Relaxed crystal structures

Ca3LaGdTh3Br24 (Pm), relaxed in r2SCAN+rVV10:
{"group": "Pm", "cell": {"a": 8.328, "b": 9.121, "c": 12.412, "beta": 89.98}, "sites": [["Gd", "1a", 0, 0, 0.238], ["Ca", "1a", 0.4992, 0, 0.2407], ["Ca", "1b", 0.0009, 0.5, 0.7669], ["Ca", "1b", 0.4993, 0.5, 0.7676], ["Th", "1a", 0.2501, 0, 0.7515], ["Th", "1a", 0.7499, 0, 0.7491], ["La", "1b", 0.2507, 0.5, 0.2403], ["Th", "1b", 0.7503, 0.5, 0.2566], ["Br", "1a", 0.0021, 0, 0.5851], ["Br", "1a", 0.4981, 0, 0.5846], ["Br", "1b", 0.9982, 0.5, 0.4171], ["Br", "1b", 0.5024, 0.5, 0.4176], ["Br", "1a", 0.2434, 0, 0.0774], ["Br", "1a", 0.756, 0, 0.0788], ["Br", "1b", 0.25, 0.5, 0.931], ["Br", "1b", 0.7503, 0.5, 0.9233], ["Br", "2c", -0.0007, 0.1805, 0.8612], ["Br", "2c", 0.5006, 0.18, 0.8627], ["Br", "2c", 0.9872, 0.3141, 0.1387], ["Br", "2c", 0.5142, 0.3136, 0.142], ["Br", "2c", 0.2418, 0.1864, 0.3485], ["Br", "2c", 0.758, 0.1853, 0.3553], ["Br", "2c", 0.2507, 0.3058, 0.6531], ["Br", "2c", 0.7495, 0.3045, 0.6516]]}

Ca4GdCdTh3Br23 (Pm), relaxed in r2SCAN+rVV10:
{"group": "Pm", "cell": {"a": 8.403, "b": 9.049, "c": 12.14, "beta": 90.51}, "sites": [["Ca", "1a", 0, 0, 0.233], ["Ca", "1a", 0.486, 0, 0.2287], ["Ca", "1b", -0.0091, 0.5, 0.7554], ["Ca", "1b", 0.4859, 0.5, 0.7702], ["Th", "1a", 0.2373, 0, 0.7293], ["Th", "1a", 0.7364, 0, 0.7761], ["Gd", "1b", 0.2362, 0.5, 0.2458], ["Th", "1b", 0.7492, 0.5, 0.2093], ["Br", "1a", -0.0358, 0, 0.5833], ["Br", "1a", 0.507, 0, 0.5837], ["Br", "1b", -0.0257, 0.5, 0.3989], ["Cd", "1b", 0.5229, 0.5, 0.446], ["Br", "1a", 0.2385, 0, 0.0692], ["Br", "1a", 0.7423, 0, 0.0393], ["Br", "1b", 0.2338, 0.5, 0.9185], ["Br", "1b", 0.7422, 0.5, 0.9395], ["Br", "2c", 0.0053, 0.1854, 0.8535], ["Br", "2c", 0.4701, 0.1837, 0.8583], ["Br", "2c", 0.0064, 0.3129, 0.1286], ["Br", "2c", 0.4776, 0.3181, 0.134], ["Br", "2c", 0.2498, 0.1973, 0.3513], ["Br", "2c", 0.7379, 0.1953, 0.3328], ["Br", "2c", 0.2418, 0.3099, 0.6344], ["Br", "2c", 0.731, 0.31, 0.6553]]}

TlCa4GdTh3Br23 (Pm), relaxed in r2SCAN+rVV10:
{"group": "Pm", "cell": {"a": 8.38, "b": 9.033, "c": 12.365, "beta": 89.37}, "sites": [["Ca", "1a", 0, 0, 0.233], ["Ca", "1a", 0.4881, 0, 0.2257], ["Ca", "1b", 1.0038, 0.5, 0.7614], ["Ca", "1b", 0.4994, 0.5, 0.7681], ["Th", "1a", 0.2505, 0, 0.7288], ["Th", "1a", 0.75, 0, 0.7797], ["Gd", "1b", 0.2408, 0.5, 0.2352], ["Th", "1b", 0.7472, 0.5, 0.2013], ["Br", "1a", 0.9797, 0, 0.5869], ["Br", "1a", 0.5259, 0, 0.5873], ["Br", "1b", 0.9706, 0.5, 0.3887], ["Tl", "1b", 0.524, 0.5, 0.4643], ["Br", "1a", 0.242, 0, 0.0731], ["Br", "1a", 0.7472, 0, 0.0386], ["Br", "1b", 0.2453, 0.5, 0.918], ["Br", "1b", 0.7513, 0.5, 0.938], ["Br", "2c", 0.0195, 0.184, 0.8559], ["Br", "2c", 0.4777, 0.1834, 0.8574], ["Br", "2c", 0.0092, 0.3097, 0.1265], ["Br", "2c", 0.4818, 0.3151, 0.1255], ["Br", "2c", 0.257, 0.2044, 0.35], ["Br", "2c", 0.7299, 0.1988, 0.3313], ["Br", "2c", 0.2524, 0.3094, 0.6363], ["Br", "2c", 0.7518, 0.3071, 0.6631]]}
